Relaxed point defects in ZnZr8N4 (I4/m)

Each is one defect in a periodic cell, named by the atoms that it adds and removes. Nearby atoms may have rearranged, and its site needn't be the most stable one. Unless it was free, the lattice is the bulk crystal's, which may come from another functional.

One interstitial H atom (HN12Zn3Zr24), relaxed in r2SCAN with the lattice free:
40
Lattice="-5.6882 5.6445 -4.9357 5.6795 5.6364 -4.9356 -5.6795 -5.6364 -4.9357" pbc="T T T"
Zn -5.713 5.597 -11.554
N -3.951 2.086 -11.543
N -2.093 7.396 -11.543
Zr -3.897 0.479 -9.899
N -7.792 1.756 -9.899
Zr -4.047 3.609 -9.899
N -1.77 3.578 -9.899
Zr -3.617 7.268 -9.899
Zr -0.491 7.467 -9.899
Zr -6.171 1.845 -8.253
Zr -1.673 2.047 -8.256
N -3.951 2.086 -8.255
Zr -1.821 5.181 -8.252
Zr 1.786 6.12 -8.255
N -2.093 7.396 -8.255
Zr 1.63 9.247 -8.255
Zr -5.228 -1.822 -8.247
Zr -2.085 -1.608 -8.247
Zr -9.313 1.642 -8.245
Zn -5.713 5.597 -8.244
Zr -7.352 -3.59 -6.606
N -3.631 -1.732 -6.61
Zr -7.501 -0.456 -6.61
Zr -3.893 0.483 -6.607
Zr -4.05 3.611 -6.607
N -1.768 3.575 -6.602
Zr 0.451 3.815 -6.615
Zr 3.594 4.028 -6.614
Zr -3.633 7.278 -6.617
Zr -0.491 7.481 -6.609
Zr -5.231 -1.807 -4.963
Zr -2.099 -1.618 -4.963
Zr -1.71 2.038 -4.963
N -3.966 2.08 -4.963
H 0.215 2.534 -4.963
N 2.108 3.937 -4.963
Zr -1.837 5.197 -4.963
N -3.631 -1.732 -3.316
N -1.768 3.575 -3.325
Zn -0.01 0.009 -0.027

Cu in place of one Zn atom (CuN20Zn4Zr40), relaxed in r2SCAN:
65
Lattice="0 11.3132 0 5.6566 -5.6566 8.2322 22.6264 0 16.4644" pbc="T T T"
Zr 2.053 1.63 1.641
N 2.075 3.907 1.648
Zr 1.816 6.128 1.649
Zr 1.632 9.266 1.641
Zr 3.849 -0.465 3.295
N 3.583 1.75 3.293
Zr 3.6 4.02 3.294
Zr 4.022 7.719 3.293
N 3.912 -2.075 4.943
Zr 5.193 1.813 4.941
Zr 6.128 9.504 4.94
Zn 5.66 5.658 4.953
Zr 7.473 0.471 6.586
Zr 7.289 3.609 6.594
Zr 7.71 7.287 6.594
N 7.732 9.564 6.587
Zr 6.129 -1.804 8.233
Zr 9.255 -1.637 8.234
N 7.406 2.081 8.234
Zr 9.678 2.064 8.234
Zr 9.51 5.19 8.233
Cu 5.661 5.658 8.234
N 9.239 7.405 8.234
Zn 11.317 0.002 9.879
N 9.565 3.587 9.88
Zr 11.786 3.847 9.881
Zr 10.848 7.471 9.881
N 13.069 7.73 9.88
Zr 12.956 -2.058 11.526
Zr 13.378 1.641 11.526
N 13.394 3.911 11.524
Zr 13.128 6.126 11.527
N 15.226 9.238 11.525
N 13.065 -3.577 13.175
Zr 15.163 -0.465 13.172
N 14.896 1.75 13.174
Zr 14.913 4.02 13.174
Zr 15.335 7.719 13.174
N 15.222 -2.07 14.819
Zr 17.443 -1.81 14.818
Zr 16.504 1.815 14.818
N 18.725 2.074 14.819
Zn 16.974 5.659 14.82
N 19.052 -1.744 16.466
Zr 18.78 0.47 16.466
Zr 18.613 3.597 16.466
N 20.884 3.58 16.466
Zr 19.035 7.298 16.466
Zr 22.162 7.465 16.466
N 20.558 -3.902 18.112
Zr 20.581 -1.626 18.106
Zr 21.002 2.052 18.106
Zr 20.818 5.19 18.113
Zn 22.63 0.002 19.746
Zr 22.163 -3.843 19.759
Zr 23.098 3.847 19.759
N 24.378 7.736 19.757
Zr 24.269 -2.058 21.406
Zr 24.691 1.641 21.406
N 24.708 3.911 21.407
Zr 24.441 6.126 21.405
Zr 26.658 -3.605 23.058
Zr 26.474 -0.467 23.05
N 26.215 1.754 23.052
Zr 26.237 4.031 23.058

Cu in place of one Zr atom (CuN20Zn5Zr39), relaxed in r2SCAN:
65
Lattice="0 11.3132 0 5.6566 -5.6566 8.2322 22.6264 0 16.4644" pbc="T T T"
Zr 2.034 1.67 1.644
N 2.037 3.909 1.628
Zr 1.766 6.081 1.642
Zr 1.659 9.231 1.657
Zr 3.853 -0.455 3.289
N 3.57 1.762 3.29
Zr 3.607 4.025 3.317
Zr 4.034 7.715 3.304
Zr 5.188 1.828 4.94
Zn 5.674 5.651 4.945
Zr 6.147 9.5 4.881
N 3.955 -2.073 4.972
N 7.825 9.588 6.495
Zr 7.424 0.41 6.588
Zr 7.308 3.572 6.58
Zr 7.7 7.357 6.569
Zr 9.198 -1.628 8.222
Zr 9.658 2.04 8.229
N 7.394 2.05 8.232
Zr 9.468 5.215 8.228
Zn 5.679 5.574 8.228
N 9.195 7.441 8.22
Cu 6.05 -1.878 8.516
Zn 11.294 -0.004 9.88
N 9.565 3.581 9.872
Zr 11.771 3.848 9.869
Zr 10.837 7.488 9.863
N 13.074 7.749 9.871
Zr 12.966 -2.049 11.512
Zr 13.377 1.634 11.513
N 13.402 3.912 11.507
Zr 13.128 6.141 11.501
N 15.239 9.244 11.506
Zr 14.952 4.039 13.113
N 13.062 -3.594 13.166
Zr 15.151 -0.456 13.176
N 14.9 1.768 13.162
Zr 15.333 7.713 13.166
N 15.216 -2.077 14.823
Zr 17.427 -1.807 14.819
Zr 16.506 1.822 14.82
N 18.747 2.091 14.826
Zn 16.952 5.659 14.815
N 19.026 -1.748 16.461
Zr 18.792 0.487 16.462
Zr 18.578 3.619 16.464
N 20.917 3.609 16.479
Zr 19.034 7.279 16.459
Zr 22.157 7.536 16.468
N 20.546 -3.911 18.114
Zr 20.561 -1.635 18.094
Zr 21.013 2.055 18.084
Zr 20.869 5.189 18.069
Zn 22.665 0.003 19.74
Zr 22.17 -3.84 19.754
Zr 23.094 3.848 19.822
N 24.39 7.72 19.765
Zr 24.304 -2.048 21.423
Zr 24.687 1.625 21.413
N 24.695 3.907 21.41
Zr 24.457 6.142 21.421
N 26.205 1.738 23.044
Zr 26.218 4.015 23.045
Zr 26.694 -3.593 23.104
Zr 26.566 -0.476 23.12

Cu in place of one N atom (CuN19Zn5Zr40), relaxed in r2SCAN:
65
Lattice="0 11.3132 0 5.6566 -5.6566 8.2322 22.6264 0 16.4644" pbc="T T T"
N 2.091 3.877 1.641
Zr 2.059 1.636 1.652
Zr 1.804 6.058 1.826
Zr 1.563 9.449 1.871
Zr 3.854 -0.468 3.308
N 3.592 1.742 3.286
Zr 3.621 4.022 3.306
Zr 4.002 7.754 3.277
Zr 5.179 1.802 4.922
Zn 5.567 5.753 4.882
Zr 6.136 9.486 4.934
N 3.913 -2.068 4.955
Zr 7.46 0.401 6.409
Zr 7.219 3.793 6.364
Zr 7.715 7.292 6.582
N 7.748 9.534 6.594
Zr 6.135 -1.789 8.234
Zr 9.257 -1.659 8.234
Zr 9.988 2.011 8.234
Cu 7.541 2.18 8.233
Zr 9.407 5.09 8.234
N 9.234 7.37 8.234
Zn 11.326 -0.057 9.915
N 9.595 3.585 9.906
Zr 11.796 3.883 9.881
Zr 10.846 7.435 9.856
N 13.076 7.729 9.866
Zr 12.952 -2.063 11.502
Zr 13.354 1.624 11.522
N 13.397 3.892 11.519
Zr 13.144 6.12 11.504
N 15.226 9.245 11.512
N 13.067 -3.597 13.114
Zr 15.167 -0.468 13.159
N 14.905 1.742 13.182
Zr 14.935 4.022 13.162
Zr 15.315 7.753 13.19
N 15.251 -2.072 14.793
Zr 17.452 -1.774 14.818
Zr 16.503 1.779 14.843
N 18.733 2.072 14.834
Zn 16.983 5.6 14.784
N 19.057 -1.734 16.466
Zn 22.605 0.051 16.466
Zr 18.816 0.479 16.466
Zr 18.601 3.589 16.466
N 20.884 3.584 16.466
Zr 19.01 7.296 16.466
Zr 22.066 7.422 16.466
N 20.554 -3.909 18.142
Zr 20.569 -1.637 18.112
Zr 21.016 2.058 18.106
Zr 20.806 5.183 18.111
Zr 22.148 -3.855 19.777
Zn 22.537 0.096 19.817
Zr 23.105 3.829 19.765
N 24.38 7.716 19.817
Zr 24.266 -2.063 21.429
Zr 24.667 1.624 21.41
N 24.71 3.892 21.412
Zr 24.457 6.12 21.427
N 26.211 1.748 23.022
Zr 26.672 -3.599 23.058
Zr 26.463 -0.474 23.053
Zr 26.225 4.019 23.052

Sb in place of one Zn atom (N20SbZn4Zr40), relaxed in r2SCAN:
65
Lattice="0 11.3132 0 5.6566 -5.6566 8.2322 22.6264 0 16.4644" pbc="T T T"
Sb 0.002 0.002 0.002
N 2.084 3.917 1.644
Zr 1.816 6.121 1.644
Zr 2.078 1.663 1.667
Zr 1.664 9.241 1.667
Zr 3.839 -0.462 3.294
N 3.603 1.759 3.296
Zr 3.608 4.026 3.296
Zr 4.027 7.712 3.295
Zn 5.661 5.659 4.788
N 3.904 -2.056 4.939
Zr 5.196 1.823 4.942
Zr 6.125 9.494 4.941
Zr 7.473 0.464 6.591
Zr 7.321 3.584 6.568
Zr 7.735 7.319 6.568
N 7.741 9.574 6.59
Zr 6.13 -1.821 8.234
Zr 9.277 -1.624 8.233
Zr 9.69 2.042 8.233
N 7.413 2.071 8.234
Zr 9.494 5.189 8.234
N 9.249 7.412 8.233
Zn 11.318 0.002 9.902
N 9.576 3.579 9.876
Zr 11.779 3.846 9.877
Zr 10.855 7.471 9.876
N 13.059 7.739 9.876
Zr 12.95 -2.051 11.528
Zr 13.37 1.635 11.528
N 13.375 3.903 11.528
Zr 13.138 6.123 11.526
N 15.217 9.257 11.528
N 13.073 -3.596 13.171
Zr 15.153 -0.462 13.173
N 14.916 1.758 13.171
Zr 14.921 4.026 13.171
Zr 15.341 7.711 13.172
N 15.232 -2.078 14.823
Zr 17.436 -1.81 14.823
Zr 16.511 1.815 14.823
N 18.715 2.082 14.823
Zn 16.974 5.659 14.797
N 19.042 -1.751 16.466
Zr 18.796 0.472 16.466
Zr 18.6 3.618 16.466
N 20.877 3.59 16.466
Zr 19.013 7.286 16.466
Zr 22.161 7.481 16.466
N 20.55 -3.913 18.108
Zr 20.556 -1.658 18.132
Zr 20.97 2.077 18.132
Zr 20.818 5.197 18.109
Zr 22.166 -3.834 19.758
Zr 23.095 3.838 19.758
N 24.386 7.716 19.76
Zn 22.631 0.003 19.91
Zr 24.263 -2.051 21.404
Zr 24.683 1.635 21.404
N 24.688 3.903 21.404
Zr 24.451 6.123 21.406
Zr 26.627 -3.58 23.032
Zr 26.213 3.999 23.032
Zr 26.474 -0.46 23.055
N 26.207 1.744 23.055

Sb in place of one Zr atom (N20SbZn5Zr39), relaxed in r2SCAN:
65
Lattice="0 11.3132 0 5.6566 -5.6566 8.2322 22.6264 0 16.4644" pbc="T T T"
Zr 2.007 1.602 1.627
Zr 1.83 6.052 1.65
Zr 1.62 9.22 1.64
N 1.888 3.826 1.75
Zr 3.534 4.008 3.211
Zr 3.819 -0.466 3.27
N 3.567 1.76 3.252
Zr 3.984 7.705 3.299
N 3.859 -2.073 4.932
Zr 5.179 1.796 4.925
Zn 5.672 5.658 4.91
Zr 6.053 9.505 4.895
N 7.545 9.483 6.482
Zr 7.486 0.395 6.583
Zr 7.277 3.563 6.592
Zr 7.664 7.258 6.605
Zr 6.134 -1.849 8.232
Sb 10.088 -1.039 8.232
N 7.434 1.999 8.232
Zr 9.694 2.038 8.232
Zr 9.496 5.123 8.232
N 9.121 7.248 8.232
Zr 10.761 7.527 9.82
N 9.554 3.551 9.884
Zr 11.778 3.796 9.874
N 13.011 7.732 9.872
Zn 11.554 0.195 10.138
Zr 12.949 -2.085 11.542
Zr 13.418 1.68 11.547
N 13.382 3.913 11.533
Zr 13.083 6.112 11.502
N 15.172 9.241 11.532
N 13.043 -3.635 13.184
Zr 15.132 -0.466 13.195
N 14.88 1.76 13.212
Zr 15.297 7.705 13.166
Zr 14.847 4.008 13.253
Zn 17.211 5.851 14.559
N 15.211 -2.105 14.813
Zr 17.434 -1.86 14.823
N 18.667 2.075 14.824
Zr 16.418 1.871 14.877
N 19.071 -1.74 16.464
Zn 22.603 -0.018 16.464
Zr 18.735 0.46 16.464
Zr 18.655 3.597 16.464
N 20.883 3.565 16.464
Zr 19.075 7.328 16.464
Zr 22.185 7.425 16.464
N 20.589 -3.888 18.121
Zr 20.584 -1.615 18.125
Zr 20.959 2.03 18.112
Zr 20.788 5.188 18.107
N 24.356 7.678 19.745
Zr 22.149 -3.861 19.771
Zn 22.642 0.001 19.787
Zr 23.023 3.848 19.802
Zr 24.262 -2.085 21.387
Zr 24.731 1.68 21.381
N 24.696 3.913 21.396
Zr 24.396 6.112 21.426
Zr 26.616 -3.627 23.049
N 26.246 1.769 23.04
Zr 26.241 4.042 23.036
Zr 26.444 -0.469 23.054

Sb in place of one N atom (N19SbZn5Zr40), relaxed in r2SCAN:
65
Lattice="0 11.3132 0 5.6566 -5.6566 8.2322 22.6264 0 16.4644" pbc="T T T"
N 2.103 3.877 1.642
Zr 2.052 1.634 1.65
Zr 1.823 6.063 1.832
Zr 3.83 -0.485 3.298
N 3.588 1.733 3.267
Zr 3.632 4.006 3.314
Zr 3.988 7.77 3.265
Zn 5.474 5.854 4.797
N 3.906 -2.068 4.944
Zr 5.153 1.767 4.904
Zr 6.137 9.475 4.943
Zr 6.98 3.926 6.151
Zr 7.479 0.406 6.401
Zr 7.709 7.291 6.582
N 7.76 9.534 6.59
Zr 6.148 -1.783 8.232
Zr 9.269 -1.663 8.232
Zr 10.267 1.832 8.232
Sb 7.673 2.411 8.232
Zr 9.358 5.001 8.232
N 9.223 7.33 8.232
Zr 10.839 7.4 9.834
Zr 11.829 3.886 9.87
N 13.082 7.704 9.856
Zn 11.352 -0.124 9.98
N 9.662 3.605 9.954
Zr 12.952 -2.075 11.446
Zr 13.326 1.594 11.518
N 13.394 3.878 11.527
Zr 13.151 6.111 11.505
N 15.219 9.246 11.52
N 13.043 -3.583 13.091
Zr 15.143 -0.485 13.166
N 14.901 1.733 13.197
Zr 14.945 4.006 13.151
Zr 15.302 7.77 13.199
N 15.319 -2.052 14.743
Zn 17.009 5.532 14.716
Zr 17.485 -1.77 14.826
N 18.739 2.048 14.84
Zr 16.496 1.743 14.863
N 19.083 -1.744 16.464
Zn 22.528 0.083 16.464
Zr 18.841 0.48 16.464
Zr 18.583 3.596 16.464
N 20.89 3.577 16.464
Zr 19.033 7.263 16.464
Zr 22.028 7.437 16.464
Zr 20.565 -1.647 18.118
Zr 21.025 2.055 18.102
Zr 20.822 5.167 18.1
N 20.537 -3.929 18.154
Zr 23.95 9.583 18.545
Zr 22.123 -3.889 19.793
Zr 23.107 3.819 19.754
N 24.356 7.73 19.837
Zn 22.443 0.198 19.9
Zr 24.64 1.594 21.411
N 24.707 3.878 21.402
Zr 24.464 6.111 21.424
Zr 24.265 -2.075 21.483
N 26.194 1.728 23.007
Zr 26.221 4.009 23.043
Zr 26.682 -3.601 23.059
Zr 26.479 -0.49 23.061

Au in place of one Zn atom (AuN20Zn4Zr40), relaxed in r2SCAN:
65
Lattice="0 11.3132 0 5.6566 -5.6566 8.2322 22.6264 0 16.4644" pbc="T T T"
Au 0 0 0
N 2.074 3.906 1.645
Zr 1.811 6.12 1.645
Zr 2.064 1.645 1.653
Zr 1.645 9.25 1.653
Zr 3.845 -0.466 3.296
N 3.585 1.751 3.291
Zr 3.6 4.02 3.293
Zr 4.02 7.714 3.293
N 3.906 -2.071 4.941
Zr 5.19 1.812 4.937
Zn 5.657 5.657 4.92
Zr 6.123 9.501 4.937
Zr 7.467 0.463 6.587
Zr 7.301 3.593 6.579
Zr 7.72 7.301 6.579
N 7.731 9.562 6.588
Zr 6.122 -1.813 8.232
Zr 9.261 -1.636 8.232
N 7.404 2.083 8.232
Zr 9.678 2.052 8.232
Zr 9.501 5.191 8.232
N 9.23 7.404 8.232
Zn 11.313 0 9.876
N 9.562 3.582 9.877
Zr 11.776 3.846 9.877
Zr 10.85 7.467 9.877
N 13.064 7.731 9.877
Zr 12.95 -2.057 11.525
Zr 13.37 1.637 11.525
N 13.384 3.906 11.524
Zr 13.125 6.123 11.528
N 15.219 9.242 11.524
N 13.064 -3.585 13.173
Zr 15.158 -0.466 13.169
N 14.899 1.751 13.173
Zr 14.913 4.02 13.172
Zr 15.333 7.714 13.172
N 15.219 -2.074 14.82
Zr 17.433 -1.811 14.819
Zr 16.507 1.811 14.819
N 18.721 2.074 14.82
Zn 16.97 5.657 14.82
N 19.053 -1.747 16.464
Zr 18.782 0.466 16.464
Zr 18.605 3.605 16.464
N 20.879 3.573 16.464
Zr 19.022 7.292 16.464
Zr 22.161 7.469 16.464
N 20.552 -3.906 18.109
Zr 20.563 -1.645 18.117
Zr 20.982 2.064 18.117
Zr 20.815 5.193 18.109
Zr 22.16 -3.845 19.76
Zn 22.626 0 19.777
Zr 23.093 3.845 19.76
N 24.377 7.728 19.756
Zr 24.263 -2.057 21.404
Zr 24.683 1.637 21.404
N 24.698 3.906 21.405
Zr 24.438 6.123 21.401
Zr 26.638 -3.593 23.044
Zr 26.219 4.012 23.044
Zr 26.472 -0.463 23.051
N 26.209 1.751 23.052

Au in place of one Zr atom (AuN20Zn5Zr39), relaxed in r2SCAN:
65
Lattice="0 11.3132 0 5.6566 -5.6566 8.2322 22.6264 0 16.4644" pbc="T T T"
Zr 2.024 1.608 1.622
Zr 1.844 6.057 1.648
Zr 1.627 9.224 1.638
N 1.954 3.846 1.728
Zr 3.541 4.012 3.22
Zr 3.827 -0.463 3.276
N 3.571 1.767 3.26
Zr 3.998 7.711 3.306
N 3.865 -2.072 4.935
Zr 5.18 1.792 4.932
Zn 5.673 5.664 4.918
Zr 6.067 9.5 4.906
N 7.61 9.503 6.508
Zr 7.501 0.401 6.587
Zr 7.283 3.567 6.597
Zr 7.68 7.265 6.613
Zr 6.153 -1.846 8.234
Au 10.079 -0.971 8.234
N 7.434 2.002 8.233
Zr 9.685 2.044 8.233
Zr 9.508 5.116 8.233
N 9.163 7.268 8.234
Zr 10.765 7.524 9.812
N 9.562 3.552 9.89
Zr 11.783 3.808 9.881
N 13.012 7.735 9.882
Zn 11.491 0.128 10.088
Zr 12.95 -2.087 11.547
Zr 13.4 1.669 11.547
N 13.392 3.913 11.54
Zr 13.089 6.113 11.507
N 15.178 9.241 11.532
N 13.047 -3.628 13.187
Zr 15.14 -0.463 13.191
N 14.884 1.767 13.207
Zr 14.854 4.012 13.248
Zr 15.311 7.711 13.161
Zn 17.146 5.783 14.611
N 15.218 -2.104 14.809
Zr 17.44 -1.848 14.819
N 18.669 2.078 14.818
Zr 16.422 1.868 14.887
N 19.064 -1.736 16.466
Zn 22.61 0 16.466
Zr 18.737 0.47 16.466
Zr 18.605 3.593 16.465
N 20.872 3.577 16.466
Zr 19.095 7.343 16.466
Zr 22.185 7.426 16.466
N 20.58 -3.898 18.124
Zr 20.588 -1.611 18.124
Zr 20.965 2.044 18.104
Zr 20.788 5.18 18.106
N 24.361 7.685 19.744
Zr 22.15 -3.864 19.767
Zn 22.643 0.007 19.781
Zr 23.036 3.844 19.794
Zr 24.264 -2.087 21.384
Zr 24.713 1.669 21.385
N 24.705 3.912 21.392
Zr 24.403 6.113 21.425
N 26.236 1.758 23.04
Zr 26.245 4.046 23.04
Zr 26.622 -3.613 23.06
Zr 26.445 -0.476 23.057

Au in place of one N atom (AuN19Zn5Zr40), relaxed in r2SCAN:
65
Lattice="0 11.3132 0 5.6566 -5.6566 8.2322 22.6264 0 16.4644" pbc="T T T"
N 2.088 3.87 1.642
Zr 2.05 1.631 1.654
Zr 1.765 6.035 1.838
Zr 1.408 9.564 1.997
Zr 3.961 7.766 3.248
Zr 3.841 -0.478 3.299
N 3.586 1.736 3.273
Zr 3.621 4.021 3.303
Zn 5.501 5.834 4.819
N 3.906 -2.073 4.946
Zr 5.159 1.794 4.907
Zr 6.13 9.459 4.928
Zr 7.065 3.907 6.235
Zr 7.422 0.379 6.394
Zr 7.706 7.288 6.578
N 7.744 9.526 6.59
Zr 6.135 -1.813 8.232
Zr 9.254 -1.682 8.232
Zr 10.216 1.884 8.232
Au 7.714 2.359 8.232
Zr 9.368 5.043 8.232
N 9.223 7.347 8.232
Zr 10.842 7.422 9.844
N 9.618 3.589 9.911
Zr 11.811 3.886 9.867
N 13.077 7.716 9.859
Zn 11.359 -0.118 9.952
Zr 12.953 -2.077 11.481
Zr 13.344 1.602 11.517
N 13.391 3.879 11.516
Zr 13.138 6.11 11.504
N 15.219 9.241 11.519
N 13.038 -3.599 13.113
Zr 15.154 -0.478 13.165
N 14.9 1.736 13.191
Zr 14.934 4.021 13.161
Zr 15.275 7.766 13.216
Zn 17.016 5.538 14.744
N 15.275 -2.067 14.786
Zr 17.467 -1.771 14.829
N 18.734 2.06 14.837
Zr 16.498 1.765 14.852
N 19.079 -1.733 16.464
Zn 22.57 0.082 16.464
Zr 18.834 0.481 16.464
Zr 18.601 3.593 16.464
N 20.883 3.579 16.464
Zr 19.043 7.286 16.464
Zr 22.081 7.436 16.464
N 20.552 -3.918 18.139
Zr 20.57 -1.646 18.114
Zr 21.015 2.05 18.11
Zr 20.827 5.176 18.106
Zr 22.129 -3.863 19.79
Zr 23.1 3.802 19.769
N 24.351 7.715 19.816
Zn 22.471 0.177 19.878
Zr 24.266 -2.077 21.448
Zr 24.657 1.602 21.412
N 24.704 3.879 21.413
Zr 24.451 6.11 21.424
N 26.209 1.738 23.022
Zr 26.226 4.011 23.047
Zr 26.671 -3.607 23.051
Zr 26.483 -0.48 23.055

Bi in place of one Zn atom (BiN20Zn4Zr40), relaxed in r2SCAN:
65
Lattice="0 11.3132 0 5.6566 -5.6566 8.2322 22.6264 0 16.4644" pbc="T T T"
Bi 0.003 0.002 0.002
N 2.086 3.921 1.644
Zr 1.818 6.118 1.645
Zr 2.094 1.677 1.673
Zr 1.678 9.225 1.673
Zr 3.84 -0.462 3.295
N 3.606 1.76 3.299
Zr 3.612 4.029 3.297
Zr 4.03 7.708 3.296
Zn 5.661 5.659 4.789
N 3.903 -2.053 4.936
Zr 5.196 1.822 4.941
Zr 6.125 9.495 4.94
Zr 7.475 0.461 6.59
Zr 7.335 3.568 6.562
Zr 7.751 7.333 6.562
N 7.742 9.577 6.591
Zr 6.129 -1.817 8.234
Zr 9.282 -1.62 8.233
Zr 9.694 2.037 8.233
N 7.417 2.066 8.233
Zr 9.498 5.191 8.234
N 9.253 7.416 8.233
Zn 11.318 0.002 9.903
N 9.579 3.577 9.876
Zr 11.776 3.844 9.877
Zr 10.858 7.473 9.877
N 13.055 7.74 9.876
Zr 12.947 -2.047 11.529
Zr 13.367 1.632 11.529
N 13.371 3.901 11.531
Zr 13.137 6.123 11.526
N 15.216 9.261 11.531
N 13.075 -3.6 13.168
Zr 15.154 -0.462 13.173
N 14.919 1.76 13.168
Zr 14.925 4.029 13.17
Zr 15.344 7.708 13.171
N 15.235 -2.079 14.823
Zr 17.433 -1.813 14.822
Zr 16.514 1.817 14.822
N 18.712 2.084 14.823
Zn 16.974 5.659 14.797
N 19.037 -1.755 16.466
Zr 18.792 0.47 16.466
Zr 18.596 3.623 16.466
N 20.873 3.595 16.466
Zr 19.009 7.282 16.466
Zr 22.162 7.477 16.466
N 20.549 -3.916 18.108
Zr 20.54 -1.672 18.138
Zr 20.956 2.093 18.138
Zr 20.815 5.2 18.109
Zr 22.166 -3.835 19.758
Zr 23.095 3.839 19.759
N 24.388 7.713 19.763
Zn 22.631 0.002 19.908
Zr 24.26 -2.047 21.403
Zr 24.68 1.632 21.403
N 24.685 3.901 21.401
Zr 24.45 6.123 21.405
Zr 26.613 -3.564 23.026
Zr 26.197 3.985 23.026
Zr 26.472 -0.457 23.054
N 26.205 1.74 23.055

Bi in place of one Zr atom (BiN20Zn5Zr39), relaxed in r2SCAN:
65
Lattice="0 11.3132 0 5.6566 -5.6566 8.2322 22.6264 0 16.4644" pbc="T T T"
Zr 2.01 1.606 1.627
Zr 1.614 9.224 1.641
Zr 1.816 6.059 1.656
N 1.897 3.833 1.753
Zr 3.533 4.007 3.224
Zr 3.815 -0.468 3.271
N 3.57 1.76 3.252
Zr 3.984 7.703 3.297
N 3.858 -2.074 4.932
Zr 5.179 1.796 4.924
Zn 5.678 5.662 4.91
Zr 6.053 9.504 4.896
N 7.553 9.489 6.48
Zr 7.472 0.402 6.576
Zr 7.271 3.567 6.591
Zr 7.667 7.263 6.606
Zr 6.134 -1.847 8.232
Bi 10.033 -1.059 8.232
N 7.429 2.001 8.232
Zr 9.687 2.058 8.232
Zr 9.491 5.125 8.232
N 9.129 7.25 8.232
Zr 10.77 7.501 9.83
N 9.549 3.555 9.886
Zr 11.776 3.801 9.874
N 13.019 7.725 9.873
Zn 11.574 0.207 10.149
Zr 12.946 -2.088 11.538
N 13.38 3.913 11.532
Zr 13.085 6.111 11.504
N 15.171 9.239 11.533
Zr 13.423 1.685 11.55
N 13.041 -3.632 13.183
Zr 15.128 -0.468 13.193
N 14.883 1.76 13.213
Zr 14.846 4.007 13.24
Zr 15.297 7.703 13.167
Zn 17.23 5.863 14.548
N 15.206 -2.102 14.81
Zr 17.433 -1.856 14.822
N 18.676 2.069 14.824
Zr 16.426 1.845 14.867
N 19.068 -1.744 16.464
Zn 22.603 -0.016 16.464
Zr 18.744 0.456 16.464
Zr 18.667 3.584 16.464
N 20.887 3.563 16.464
Zr 19.066 7.322 16.464
Zr 22.178 7.427 16.464
N 20.586 -3.888 18.121
Zr 20.585 -1.616 18.124
Zr 20.965 2.029 18.113
Zr 20.788 5.188 18.108
N 24.355 7.682 19.746
Zr 22.149 -3.861 19.772
Zn 22.648 0.005 19.787
Zr 23.023 3.847 19.801
Zr 24.259 -2.088 21.39
Zr 24.736 1.685 21.378
N 24.693 3.913 21.397
Zr 24.399 6.111 21.425
Zr 26.622 -3.628 23.048
N 26.242 1.769 23.04
Zr 26.242 4.041 23.037
Zr 26.444 -0.469 23.053

Bi in place of one N atom (BiN19Zn5Zr40), relaxed in r2SCAN:
65
Lattice="0 11.3132 0 5.6566 -5.6566 8.2322 22.6264 0 16.4644" pbc="T T T"
N 2.105 3.873 1.645
Zr 2.056 1.636 1.652
Zr 1.821 6.048 1.838
Zr 3.832 -0.486 3.296
N 3.593 1.732 3.267
Zr 3.636 4.004 3.318
Zr 3.981 7.775 3.261
Zn 5.454 5.878 4.783
N 3.908 -2.07 4.943
Zr 5.153 1.765 4.903
Zr 6.139 9.468 4.941
Zr 6.952 3.961 6.105
Zr 7.478 0.392 6.394
Zr 7.713 7.292 6.58
N 7.762 9.53 6.588
Zr 6.15 -1.787 8.232
Zr 9.27 -1.662 8.232
Zr 10.292 1.821 8.232
Bi 7.666 2.455 8.232
Zr 9.373 5.013 8.232
N 9.227 7.334 8.232
Zr 10.842 7.401 9.834
Zr 11.836 3.884 9.869
N 13.085 7.699 9.854
Zn 11.35 -0.133 9.982
N 9.675 3.609 9.951
Zr 12.956 -2.078 11.436
Zr 13.326 1.586 11.519
N 13.395 3.873 11.527
Zr 13.152 6.108 11.506
N 15.221 9.244 11.521
N 13.043 -3.582 13.091
Zr 14.949 4.004 13.146
Zr 15.145 -0.486 13.169
N 14.906 1.732 13.197
Zr 15.294 7.775 13.203
N 15.331 -2.048 14.745
Zn 17.007 5.524 14.715
Zr 17.493 -1.773 14.827
N 18.742 2.042 14.842
Zr 16.499 1.745 14.862
N 19.086 -1.747 16.464
Zn 22.523 0.09 16.464
Zr 18.842 0.479 16.464
Zr 18.585 3.597 16.464
N 20.892 3.574 16.464
Zr 19.029 7.253 16.464
Zr 21.999 7.428 16.464
Zr 20.564 -1.649 18.119
Zr 21.028 2.051 18.103
Zr 20.826 5.161 18.1
N 20.534 -3.934 18.16
Zr 23.922 9.618 18.592
Zr 22.123 -3.892 19.794
Zr 23.108 3.812 19.756
N 24.356 7.731 19.838
Zn 22.424 0.221 19.913
Zr 24.639 1.586 21.409
N 24.708 3.873 21.402
Zr 24.465 6.108 21.423
Zr 24.269 -2.078 21.493
N 26.191 1.723 23.001
Zr 26.221 4.008 23.042
Zr 26.684 -3.606 23.058
Zr 26.483 -0.496 23.061
